Relaxed point defects in Pb3Ta4O13 (R3m)

Each is one defect in a periodic cell, named by the atoms that it adds and removes. Nearby atoms may have rearranged, and its site needn't be the most stable one. Unless it was free, the lattice is the bulk crystal's, which may come from another functional.

Tl in place of one Pb atom (O52Pb11Ta16Tl, charge -1), loosely relaxed in r2SCAN:
80
Lattice="0 8.6437 6.1064 7.4856 -4.3218 6.1064 7.4856 4.3218 -6.1064" pbc="T T T"
O 6.106 3.529 -2.585
O 8.869 3.528 -2.563
O 7.48 5.914 -2.59
O 7.492 1.666 -1.056
O 5.168 5.659 -1.073
O 9.79 5.657 -1.074
Pb 9.341 3.248 -0.13
Pb 5.646 3.257 -0.141
Pb 7.48 6.451 -0.14
Tl 5.778 9.624 -0.114
Ta 14.96 0.002 0.005
Ta 11.224 6.484 0.004
O 7.487 4.307 0.374
O 11.214 4.858 1.144
O 1.403 0.835 1.16
O 6.085 0.81 1.16
O 8.883 0.793 1.169
O 13.572 0.806 1.172
O 3.723 4.852 1.164
O 5.117 7.23 1.202
O 9.826 7.295 1.156
O 7.525 11.401 1.202
O 3.738 0.575 2.7
O 11.226 0.572 2.729
O 9.843 2.947 2.676
O 5.111 2.955 2.699
O 12.597 2.951 2.701
O 7.48 7.054 2.698
O 8.856 9.441 2.694
O 2.366 2.953 2.756
O 6.123 9.427 2.792
Ta 1.869 1.081 3.033
Ta 5.605 1.085 3.03
Ta 9.361 1.092 3.034
Ta 13.09 1.087 3.044
Ta 3.736 4.32 3.036
Ta 11.233 4.328 3.037
Ta 5.618 7.556 3.049
Ta 9.352 7.569 3.034
Ta 7.485 10.803 3.05
O 12.59 5.695 3.405
O 6.096 -0.795 3.508
O 8.854 -0.792 3.521
O 7.478 1.596 3.51
O 2.358 5.688 3.515
O 5.119 5.678 3.546
O 9.848 5.691 3.496
O 3.739 8.071 3.524
O 11.223 8.073 3.499
O 7.487 -2.643 5.039
O 5.168 1.335 5.021
O 9.775 1.316 5.039
O 3.738 3.818 5.033
O 11.159 3.762 4.989
O 1.425 7.819 5.034
O 8.895 7.83 5.005
O 13.549 7.901 4.989
O 6.045 7.804 5.051
Pb 5.633 -1.068 5.946
Pb 9.328 -1.07 5.914
Pb 7.479 2.134 5.95
Pb 1.896 5.422 5.974
Pb 5.598 5.409 5.975
Pb 9.457 5.418 5.974
Pb 11.259 8.539 5.976
Pb 3.746 8.601 5.96
Ta 11.218 2.166 6.111
Ta 7.493 8.638 6.109
O 7.482 -0.003 6.453
O 3.757 6.484 6.482
O 11.238 6.471 6.475
O 5.146 2.985 7.248
O 9.831 2.97 7.279
O 7.497 7.041 7.278
O 7.484 2.738 8.809
O 6.11 5.126 8.782
O 8.857 5.116 8.836
Ta 5.613 3.229 9.143
Ta 7.474 6.47 9.14
Ta 9.349 3.245 9.153

Tl in place of one Pb atom (O52Pb11Ta16Tl, charge +1), loosely relaxed in r2SCAN:
80
Lattice="0 8.6437 6.1064 7.4856 -4.3218 6.1064 7.4856 4.3218 -6.1064" pbc="T T T"
Ta 5.627 5.395 -3.071
O 6.12 3.521 -2.605
O 8.868 3.503 -2.604
O 7.506 5.901 -2.583
O 7.471 1.639 -1.106
O 9.824 5.625 -1.064
O 5.184 5.663 -1.074
Pb 5.647 3.257 -0.156
Pb 9.327 3.283 -0.159
Pb 7.463 6.475 -0.177
Ta 0.007 0.005 -0.001
Ta 3.743 6.475 -0.001
Ta 11.241 6.476 0.019
O 7.484 4.343 0.336
O 5.185 7.416 1.092
O 7.396 11.248 1.091
O 1.4 0.754 1.182
O 6.101 0.802 1.158
O 8.891 0.817 1.158
O 13.592 0.809 1.17
O 3.789 4.896 1.183
O 11.283 4.882 1.219
O 9.842 7.284 1.158
O 6.102 9.442 2.637
O 3.755 0.568 2.707
O 11.241 0.579 2.706
O 2.386 2.944 2.733
O 5.128 2.947 2.707
O 12.631 2.957 2.734
O 7.494 7.053 2.704
O 8.866 9.431 2.704
O 9.898 2.954 2.773
Ta 1.897 1.077 3.042
Ta 5.626 1.074 3.032
Ta 9.375 1.072 3.023
Ta 3.757 4.301 3.041
Ta 1.884 7.556 3.035
Ta 5.633 7.556 3.03
Ta 9.363 7.56 3.027
Ta 7.501 10.791 3.03
Ta 11.265 4.3 3.074
O 6.124 -0.805 3.51
O 8.88 -0.804 3.524
O 7.503 1.584 3.51
O 2.384 5.676 3.522
O 5.142 5.694 3.503
O 9.884 5.691 3.521
O 11.241 8.046 3.523
O 3.754 8.066 3.504
O 12.686 5.643 3.773
O 7.51 -2.676 5.04
O 5.185 1.328 5.031
O 9.816 1.317 5.039
O 3.781 3.807 5.043
O 1.429 7.804 5.032
O 6.06 7.836 5.001
O 8.922 7.814 5.025
O 11.188 3.835 5.073
O 13.502 7.841 5.074
Pb 5.649 -1.059 5.947
Pb 9.334 -1.065 5.924
Pb 7.484 2.12 5.947
Pb 1.866 5.423 5.926
Pb 5.562 5.406 5.945
Pb 9.376 5.376 5.916
Pb 11.258 8.641 5.917
Pb 3.745 8.605 5.952
Tl 12.988 5.473 6.141
Ta 7.497 8.638 6.107
O 7.498 -0.007 6.444
O 3.721 6.47 6.443
O 11.206 6.495 6.566
O 5.158 2.921 7.323
O 9.839 2.954 7.276
O 7.483 7.025 7.268
O 7.497 2.711 8.84
O 8.863 5.103 8.812
O 6.134 5.08 8.881
Ta 7.503 6.473 9.13
Ta 5.65 3.224 9.18

Tl in place of one Pb atom (O52Pb11Ta16Tl, atomic moments summing to 0.8 μB), loosely relaxed in r2SCAN:
80
Lattice="0 8.6437 6.1064 7.4856 -4.3218 6.1064 7.4856 4.3218 -6.1064" pbc="T T T"
O 6.116 3.52 -2.589
O 8.875 3.519 -2.572
O 7.494 5.905 -2.583
O 7.488 1.654 -1.069
O 9.809 5.639 -1.065
O 5.184 5.659 -1.07
Pb 7.466 6.459 -0.16
Pb 5.655 3.254 -0.147
Pb 9.34 3.271 -0.145
Ta 0.008 0.005 0.006
Ta 3.744 6.475 0.005
Ta 11.234 6.481 0.011
O 7.489 4.333 0.358
O 1.411 0.802 1.171
O 6.099 0.802 1.163
O 8.895 0.8 1.165
O 13.586 0.804 1.171
O 3.755 4.867 1.175
O 11.246 4.868 1.177
O 5.157 7.293 1.162
O 9.837 7.287 1.162
O 7.492 11.342 1.166
O 3.75 0.571 2.708
O 11.239 0.57 2.719
O 5.123 2.95 2.709
O 9.87 2.947 2.726
O 12.617 2.949 2.72
O 7.493 7.051 2.706
O 6.125 9.429 2.733
O 8.868 9.433 2.707
O 2.377 2.949 2.757
Ta 1.886 1.08 3.04
Ta 5.619 1.077 3.034
Ta 9.372 1.081 3.027
Ta 13.104 1.072 3.04
Ta 3.75 4.31 3.04
Ta 11.256 4.311 3.047
Ta 5.63 7.552 3.046
Ta 9.361 7.56 3.034
Ta 7.504 10.796 3.047
O 6.114 -0.801 3.513
O 8.873 -0.801 3.527
O 7.494 1.588 3.513
O 2.375 5.684 3.523
O 5.132 5.681 3.535
O 9.867 5.685 3.515
O 12.629 5.675 3.545
O 3.752 8.069 3.518
O 11.238 8.061 3.516
O 7.507 -2.659 5.042
O 5.181 1.33 5.03
O 9.801 1.312 5.041
O 3.762 3.814 5.042
O 11.184 3.793 5.031
O 1.433 7.807 5.036
O 6.056 7.814 5.036
O 8.92 7.815 5.022
O 13.536 7.866 5.031
Pb 5.644 -1.064 5.942
Pb 9.338 -1.067 5.914
Pb 7.488 2.122 5.942
Pb 1.879 5.43 5.945
Pb 9.422 5.386 5.929
Pb 11.274 8.595 5.931
Pb 5.581 5.401 5.96
Pb 3.751 8.602 5.961
Tl 13.066 5.424 6.083
Ta 7.502 8.635 6.11
O 7.495 -0.007 6.445
O 3.733 6.472 6.464
O 11.233 6.478 6.521
O 5.155 2.958 7.28
O 9.841 2.962 7.277
O 7.499 7.029 7.275
O 7.497 2.726 8.826
O 6.125 5.105 8.834
O 8.868 5.108 8.826
Ta 9.365 3.241 9.146
Ta 7.492 6.47 9.135
Ta 5.637 3.224 9.153
